Relaxed structures from a DFT study of these cases:
- tris(acetylacetonato)ruthenium adsorbed on a full inhibitor layer of acetic acid (bound by AcOH + OH* → C2H3O2* + H2O; 0.7 per nm²) on methylated amorphous SiO2 (a model of SiOCH), with 2.8 Si-CH3 and 1.4 OH per nm²
- the reaction O-H* + Ru(acac)3 → O-Ru(acac)2* + Hacac (Ru(acac)3 = tris(acetylacetonato)ruthenium) at a full inhibitor layer of acetic acid (bound by AcOH + OH* → C2H3O2* + H2O; 0.7 per nm²) on methylated amorphous SiO2 (a model of SiOCH), with 2.8 Si-CH3 and 1.4 OH per nm²
- the reaction [C2H3O2]* + Ru(acac)3 → acac* + [C2H3O2]Ru(acac)2 (Ru(acac)3 = tris(acetylacetonato)ruthenium) at a full inhibitor layer of acetic acid (bound by AcOH + OH* → C2H3O2* + H2O; 0.7 per nm²) on methylated amorphous SiO2 (a model of SiOCH), with 2.8 Si-CH3 and 1.4 OH per nm²

They can include metastable forms and reference structures, such as a clean host or a free molecule. Learned potentials proposed many of the starting structures, and made any amorphous part.

A slab (C16H35O61RuSi29, net moment 1 μB), relaxed in r2SCAN+rVV10 with the first 34 atoms held:
142
Lattice="12.0481 0 0 -0.1842 12.0409 0 0 0 32.5" pbc="T T F"
H 6.495 8.504 6
H 1.397 2.37 6.221
H 5.891 4.253 6.189
H 11.44 11.547 6.236
O 0.269 11.591 6.618
O 0.771 2.226 6.933
O 8.161 3.645 7.092
H 10.633 4.226 7.212
Si 6.606 3.958 7.436
Si 6.571 8.685 7.449
Si 0.771 0.764 7.654
O 7.192 10.182 7.744
H 2.94 4.14 7.884
Si 9.444 3.98 8.027
O 5.941 2.668 8.148
O 7.549 7.546 8.092
O 5.076 8.57 8.086
O 2.237 0.405 8.21
O 6.488 5.182 8.481
O 9.145 0.083 8.704
O 11.695 0.874 8.784
O 9.067 5.368 8.81
O 3.884 10.753 8.875
O 9.703 2.679 8.951
Si 7.654 6.183 8.968
Si 7.948 10.878 9.001
Si 3.326 0.06 9.347
Si 10.2 1.178 9.301
Si 4.285 9.267 9.312
O 8.806 9.659 9.647
O 2.968 8.441 9.835
O 6.863 11.426 10.101
O 5.329 9.28 10.562
O 2.308 11.819 10.685
Si 3.025 4.308 9.322
O 3.078 5.906 9.415
O 4.473 1.158 9.651
Si 5.358 2.509 9.661
O 4.375 3.735 9.993
O 1.794 3.664 10.156
O 7.318 6.411 10.535
Si 2.877 7.011 10.542
O 6.518 2.605 10.796
O 10.319 1.102 10.909
O 1.418 6.766 11.201
Si 9.169 9.458 11.225
O 11.716 3.283 11.514
O 10.637 10.022 11.53
O 4.14 7.019 11.57
O 9.008 3.194 11.725
Si 1.284 3.336 11.659
O 8.982 7.942 11.73
Si 7.086 11.482 11.709
Si 10.424 2.4 11.883
Si 4.967 8.392 11.911
Si 7.585 2.448 12.002
Si 7.658 7.029 11.987
Si 1.981 0.305 12.127
O 7.908 0.864 12.111
O 8.154 10.353 12.101
O 1.961 1.944 12.176
O 0.277 11.859 12.286
O 6.402 7.951 12.508
O 1.628 4.599 12.659
Si 1.125 6.159 12.671
O 5.827 11.244 12.692
Si 11.379 10.677 12.802
O 3.968 9.223 12.87
O 7.915 5.93 13.142
O 11.635 6.255 13.176
O 2.71 11.584 13.232
O 10.652 1.946 13.414
O 0.2 9.449 13.39
O 7.108 2.86 13.494
O 1.885 7.215 13.663
Si 3.339 10.269 13.941
O 10.34 11.369 13.883
Si 1.108 8.498 14.336
Si 5.939 11.261 14.347
Si 10.219 0.823 14.471
H 7.317 9.261 14.542
O 9.636 7.136 14.63
Si 8.288 6.181 14.737
Si 11.151 6.598 14.721
O 6.179 0.759 14.795
Si 7.261 1.957 14.86
O 2.264 9.48 14.887
O 4.529 10.705 14.925
H 8.289 10.677 14.851
O 1.096 1.09 14.965
O 8.719 1.174 14.961
H 6.226 7.596 15.023
C 7.31 10.239 15.017
H 11.12 4.149 15.185
O 0.053 7.799 15.357
H 0.625 4.904 15.55
O 8.789 4.895 15.578
C 11.584 5.025 15.635
C 6.825 6.903 15.608
O 11.093 0.985 15.876
C 0.381 1.173 15.929
H 6.184 6.055 15.871
H 5.652 3.196 16.044
H 7.156 10.098 16.09
C 6.67 2.897 16.317
H 7.127 7.383 16.54
H 7.236 3.781 16.571
H 9.979 9.382 16.686
H 11.513 4.982 16.757
H 6.586 2.228 17.175
C 0.844 1.499 17.316
H 1.89 1.789 17.296
O 9.771 7.026 17.281
Ru 9.686 5.03 17.369
H 8.89 0.524 17.625
O 9.757 3.056 17.589
H 0.219 2.288 17.738
C 10.142 9.287 17.758
H 0.727 0.614 17.947
C 10.264 7.838 18.125
H 11.033 9.843 18.051
H 9.286 9.723 18.281
C 9.282 0.968 18.544
C 9.069 2.449 18.485
O 8.078 5.265 18.476
H 10.348 0.741 18.564
O 10.735 5.096 19.089
C 8.133 3.041 19.336
C 7.659 4.354 19.269
C 10.889 7.457 19.321
H 8.786 0.521 19.403
C 11.088 6.143 19.735
H 6.144 5.742 19.837
H 11.286 8.246 19.945
H 7.645 2.39 20.05
H 5.739 4.042 20.179
C 6.537 4.784 20.169
H 0.415 5.023 20.918
C 11.779 5.862 21.038
H 6.904 4.89 21.193
H 0.271 6.731 21.408
H 11.034 5.571 21.783

A slab (C6H22O57Si29), relaxed in r2SCAN+rVV10 with the first 34 atoms held:
114
Lattice="12.0481 0 0 -0.1842 12.0409 0 0 0 25" pbc="T T F"
H 6.495 8.504 6
H 1.397 2.37 6.221
H 5.891 4.253 6.189
H 11.44 11.547 6.235
O 0.269 11.591 6.618
O 0.771 2.226 6.933
O 8.161 3.645 7.092
H 10.633 4.226 7.212
Si 6.606 3.958 7.436
Si 6.571 8.685 7.449
Si 0.771 0.764 7.654
O 7.192 10.182 7.744
H 2.94 4.14 7.884
Si 9.444 3.98 8.027
O 5.941 2.668 8.148
O 7.549 7.546 8.092
O 5.076 8.57 8.086
O 2.237 0.405 8.21
O 6.488 5.182 8.481
O 9.145 0.083 8.704
O 11.695 0.874 8.784
O 9.067 5.368 8.81
O 3.884 10.753 8.875
O 9.703 2.679 8.951
Si 7.654 6.183 8.968
Si 7.948 10.878 9.001
Si 3.326 0.06 9.347
Si 10.2 1.178 9.301
Si 4.285 9.267 9.312
O 8.806 9.659 9.647
O 2.968 8.441 9.835
O 6.863 11.426 10.101
O 5.329 9.28 10.562
O 2.308 11.819 10.685
Si 3.013 4.296 9.331
O 3.004 5.891 9.468
O 4.475 1.164 9.66
Si 5.365 2.515 9.667
O 4.384 3.747 9.989
O 1.804 3.591 10.153
O 7.305 6.458 10.517
Si 2.849 7.023 10.579
O 6.54 2.63 10.803
O 10.323 1.09 10.905
Si 9.199 9.479 11.215
O 1.408 6.794 11.293
O 10.674 10.02 11.497
O 11.731 3.261 11.55
O 4.137 7.028 11.578
Si 1.306 3.307 11.671
O 9.016 7.965 11.718
Si 7.088 11.466 11.714
Si 10.471 2.335 11.926
O 9.042 3.154 11.88
Si 4.969 8.398 11.919
Si 7.576 2.412 12.031
Si 7.673 7.088 11.951
Si 2.002 0.285 12.137
O 7.933 0.847 12.06
O 8.171 10.351 12.098
O 1.966 1.921 12.22
O 0.306 11.822 12.291
O 6.41 7.96 12.517
O 1.69 4.571 12.644
O 5.859 11.272 12.743
Si 1.159 6.117 12.752
Si 11.446 10.605 12.79
O 3.988 9.23 12.887
O 8.004 5.96 13.035
O 2.755 11.585 13.223
O 0.277 9.353 13.301
O 10.764 1.817 13.422
O 11.696 6.118 13.354
O 7.06 2.762 13.529
H 9.209 3.887 13.727
O 1.927 7.161 13.747
O 10.406 11.237 13.895
Si 3.349 10.272 13.963
Si 1.137 8.472 14.357
Si 5.948 11.252 14.408
Si 10.28 0.69 14.465
O 9.166 4.265 14.616
Si 8.501 5.761 14.574
H 7.02 9.119 14.733
H 8.261 10.364 14.699
O 8.745 0.999 14.811
O 6.199 0.736 14.927
Si 7.353 1.868 14.897
Si 11.303 6.471 14.933
O 2.272 9.48 14.893
O 9.711 6.792 14.965
O 4.522 10.715 14.956
C 7.258 10.136 15.05
O 1.042 0.355 15.193
H 6.225 5.463 15.425
O 0.06 7.841 15.389
H 11.411 4.155 15.746
C 7.101 6.037 15.729
H 6.83 7.095 15.716
O 11.045 0.917 15.921
H 0.881 5.032 16.041
C 0.329 0.741 16.084
C 11.839 5.109 16.053
H 7.247 10.164 16.143
C 7.237 2.763 16.494
H 6.315 3.341 16.563
H 8.086 3.412 16.682
H 7.354 5.773 16.756
H 11.533 5.316 17.081
H 7.201 1.996 17.272
C 0.781 1.091 17.464
H 1.837 0.863 17.576
H 0.608 2.156 17.632
H 0.187 0.549 18.201

A slab (C21H43O63RuSi29, net moment 1 μB), relaxed in r2SCAN+rVV10 with the first 34 atoms held:
157
Lattice="12.0481 0 0 -0.1842 12.0409 0 0 0 32.5" pbc="T T F"
H 6.495 8.504 6
H 1.397 2.37 6.221
H 5.891 4.253 6.189
H 11.44 11.547 6.236
O 0.269 11.591 6.618
O 0.771 2.226 6.933
O 8.161 3.645 7.092
H 10.633 4.226 7.212
Si 6.606 3.958 7.436
Si 6.571 8.685 7.449
Si 0.771 0.764 7.654
O 7.192 10.182 7.744
H 2.94 4.14 7.884
Si 9.444 3.98 8.027
O 5.941 2.668 8.148
O 7.549 7.546 8.092
O 5.076 8.57 8.086
O 2.237 0.405 8.21
O 6.488 5.182 8.481
O 9.145 0.083 8.704
O 11.695 0.874 8.784
O 9.067 5.368 8.81
O 3.884 10.753 8.875
O 9.703 2.679 8.951
Si 7.654 6.183 8.968
Si 7.948 10.878 9.001
Si 3.326 0.06 9.347
Si 10.2 1.178 9.301
Si 4.285 9.267 9.312
O 8.806 9.659 9.647
O 2.968 8.441 9.835
O 6.863 11.426 10.101
O 5.329 9.28 10.562
O 2.308 11.819 10.685
Si 3 4.296 9.337
O 3.023 5.893 9.478
O 4.478 1.157 9.659
Si 5.367 2.511 9.676
O 4.364 3.729 9.993
O 1.77 3.632 10.171
O 7.3 6.461 10.516
Si 2.849 7.026 10.583
O 6.511 2.622 10.844
O 10.311 1.06 10.896
Si 9.193 9.484 11.215
O 1.408 6.791 11.293
O 10.675 10.013 11.476
O 11.718 3.193 11.624
O 4.123 7.049 11.602
Si 1.28 3.316 11.687
O 9.013 7.968 11.723
Si 7.093 11.482 11.71
O 9.039 3.165 11.788
Si 7.675 7.084 11.948
Si 4.973 8.409 11.922
Si 10.423 2.276 11.962
Si 7.601 2.424 12.043
Si 1.984 0.317 12.115
O 7.933 0.85 12.085
O 8.159 10.348 12.098
O 2.005 1.95 12.218
O 0.278 11.889 12.243
O 6.408 7.953 12.52
O 1.656 4.58 12.675
Si 11.456 10.636 12.742
O 5.841 11.305 12.723
Si 1.149 6.136 12.759
O 4.012 9.273 12.893
O 8.008 5.952 13.03
O 0.402 9.427 13.182
O 2.692 11.626 13.255
O 10.525 1.741 13.443
O 11.683 6.176 13.351
O 7.192 2.771 13.578
O 1.93 7.184 13.75
H 9.296 3.856 13.905
Si 3.36 10.32 13.947
O 10.452 11.194 13.89
Si 1.165 8.538 14.295
Si 5.967 11.288 14.381
H 7.078 9.128 14.529
Si 8.507 5.814 14.573
Si 10.471 0.606 14.692
O 9.206 4.348 14.729
H 8.236 10.437 14.738
O 6.356 0.736 14.936
O 0.166 0.997 14.895
Si 11.287 6.592 14.911
O 9.689 6.896 14.927
O 2.304 9.515 14.895
O 4.508 10.833 14.943
Si 7.508 1.887 14.96
H 2.272 2.709 14.96
C 7.229 10.108 14.98
O 8.928 1.103 15.089
O 0.028 7.992 15.306
H 6.211 5.576 15.395
H 2.623 1.098 15.552
C 7.094 6.134 15.71
H 6.849 7.197 15.679
C 0.614 1.764 15.814
C 2.084 2.015 15.786
H 9.808 9.394 15.766
H 11.33 4.403 16.027
H 0.875 5.166 16.013
C 11.851 5.349 16.127
H 7.137 10.017 16.064
H 6.243 3.455 16.348
O 10.406 11.937 16.336
C 7.148 2.86 16.481
O 11.861 2.301 16.617
H 2.428 2.46 16.712
H 7.321 5.87 16.743
H 7.967 3.508 16.777
C 10.033 9.655 16.798
C 10.906 10.869 16.864
H 11.698 5.709 17.147
H 2.947 10.814 17.238
H 6.958 2.147 17.286
H 10.473 8.795 17.295
H 9.085 9.909 17.279
C 0.082 10.729 17.506
H 0.339 9.684 17.634
C 1.109 11.564 18.016
H 8.195 0.059 18.16
C 2.452 10.906 18.21
O 1.261 0.734 18.38
H 2.647 5.981 18.384
O 1.609 3.572 18.463
H 3.92 4.78 18.475
H 9.236 5.821 18.469
H 2.347 9.896 18.607
Ru 0.061 2.328 18.666
O 10.555 1.106 18.828
O 11.003 3.942 18.9
H 3.074 11.508 18.869
C 3.12 5.254 19.048
C 8.377 0.363 19.196
C 9.388 1.47 19.177
C 9.773 3.927 19.266
C 2.109 4.219 19.444
C 9.175 5.293 19.425
C 8.994 2.788 19.45
H 7.435 0.667 19.648
H 7.957 2.944 19.714
H 8.135 5.251 19.744
H 8.599 11.539 19.722
H 3.546 5.769 19.906
H 9.757 5.871 20.145
O 0.227 2.223 20.642
C 1.802 4.013 20.791
C 0.943 3.038 21.315
H 2.328 4.625 21.512
C 0.852 2.88 22.807
H 0.088 2.149 23.057
H 1.811 2.551 23.212
H 0.612 3.835 23.277

A slab (C9H26O57Si29), relaxed in r2SCAN+rVV10 with the first 34 atoms held:
121
Lattice="12.0481 0 0 -0.1842 12.0409 0 0 0 32.5" pbc="T T F"
H 6.495 8.504 6
H 1.397 2.37 6.221
H 5.891 4.253 6.189
H 11.44 11.547 6.236
O 0.269 11.591 6.618
O 0.771 2.226 6.933
O 8.161 3.645 7.092
H 10.633 4.226 7.212
Si 6.606 3.958 7.436
Si 6.571 8.685 7.449
Si 0.771 0.764 7.654
O 7.192 10.182 7.744
H 2.94 4.14 7.884
Si 9.444 3.98 8.027
O 5.941 2.668 8.148
O 7.549 7.546 8.092
O 5.076 8.57 8.086
O 2.237 0.405 8.21
O 6.488 5.182 8.481
O 9.145 0.083 8.704
O 11.695 0.874 8.784
O 9.067 5.368 8.81
O 3.884 10.753 8.875
O 9.703 2.679 8.951
Si 7.654 6.183 8.968
Si 7.948 10.878 9.001
Si 3.326 0.06 9.347
Si 10.2 1.178 9.301
Si 4.285 9.267 9.312
O 8.806 9.659 9.647
O 2.968 8.441 9.835
O 6.863 11.426 10.101
O 5.329 9.28 10.562
O 2.308 11.819 10.685
Si 2.996 4.293 9.336
O 2.975 5.886 9.493
O 4.474 1.164 9.662
Si 5.361 2.519 9.669
O 4.374 3.747 9.987
O 1.786 3.578 10.147
O 7.308 6.467 10.516
Si 2.833 7.03 10.593
O 6.53 2.632 10.813
O 10.329 1.091 10.902
Si 9.206 9.487 11.213
O 1.395 6.833 11.322
O 10.685 10.036 11.478
O 11.741 3.254 11.588
O 4.129 7.037 11.586
Si 1.314 3.317 11.684
O 9.021 7.974 11.722
Si 7.097 11.474 11.713
O 9.042 3.167 11.85
Si 10.463 2.336 11.928
Si 4.969 8.401 11.918
Si 7.584 2.423 12.032
Si 7.677 7.094 11.951
Si 2.014 0.304 12.129
O 7.935 0.855 12.065
O 8.184 10.362 12.098
O 2.01 1.933 12.199
O 0.318 11.855 12.341
O 6.41 7.967 12.516
O 1.739 4.6 12.608
O 5.867 11.27 12.742
Si 1.175 6.123 12.777
Si 11.449 10.613 12.777
O 3.987 9.251 12.879
O 8.002 5.963 13.032
O 0.3 9.369 13.273
O 2.748 11.621 13.252
O 10.692 1.795 13.414
O 11.728 6.093 13.414
O 7.088 2.764 13.54
H 9.282 3.908 13.787
O 1.945 7.178 13.766
O 10.416 11.228 13.893
Si 3.357 10.287 13.956
Si 1.144 8.49 14.346
Si 5.965 11.253 14.406
Si 10.292 0.683 14.496
Si 8.503 5.793 14.574
O 9.159 4.297 14.662
H 7.051 9.118 14.693
H 8.273 10.38 14.73
H 3.34 3.301 14.85
O 6.223 0.736 14.923
O 8.766 1.003 14.887
Si 7.376 1.876 14.914
O 0.904 2.686 14.892
O 9.706 6.845 14.928
O 2.27 9.513 14.89
H 3.84 1.593 15.027
Si 11.296 6.502 14.971
C 7.265 10.128 15.049
O 4.526 10.737 14.953
C 1.755 1.979 15.411
C 3.207 2.387 15.427
H 6.225 5.511 15.429
O 0.054 7.892 15.379
C 7.104 6.083 15.729
H 6.836 7.142 15.712
O 11.136 0.806 15.883
H 11.349 4.257 15.983
C 1.454 0.698 16.059
H 7.225 10.125 16.141
C 11.759 5.238 16.216
C 0.227 0.174 16.258
H 0.798 5.143 16.264
H 11.269 10.252 16.345
H 2.291 0.126 16.44
H 3.53 2.549 16.46
C 7.205 2.793 16.492
H 6.313 3.419 16.495
H 8.072 3.407 16.718
H 7.357 5.823 16.758
C 11.844 10.935 16.975
H 11.405 5.557 17.2
H 7.087 2.046 17.281
H 0.725 10.451 17.267
H 11.238 11.131 17.864

A molecule (C12H17O6Ru, net moment 1 μB), relaxed in r2SCAN+rVV10:
36
C12H17O6Ru
C -0.013 -2.089 -4.284
C -0.006 -1.442 -2.942
O -0.712 -0.411 -2.703
O 0.705 -1.889 -1.987
H -1.037 -2.336 -4.564
H 0.602 -2.985 -4.277
H 0.368 -1.384 -5.024
Ru 0.002 -0.369 -0.747
C 3.104 2.489 -1.264
C 2.247 1.447 -0.609
O 1.414 0.878 -1.391
C 2.43 1.146 0.746
C 1.806 0.118 1.459
C 2.229 -0.186 2.865
O 0.892 -0.654 1.006
H 3.761 2.988 -0.556
H 3.708 2.021 -2.045
H 2.464 3.225 -1.753
H 3.191 1.708 1.27
H 2.648 -1.194 2.905
H 1.354 -0.178 3.518
H 2.967 0.522 3.235
C -3.102 -2.528 1.192
C -2.247 -1.371 0.769
O -1.41 -1.642 -0.156
C -2.43 -0.116 1.362
C -1.799 1.076 0.992
C -2.217 2.374 1.62
O -0.883 1.192 0.108
H -3.649 -2.908 0.327
H -3.807 -2.258 1.974
H -2.46 -3.338 1.544
H -3.194 -0.045 2.124
H -2.975 2.234 2.386
H -1.345 2.865 2.053
H -2.607 3.039 0.847
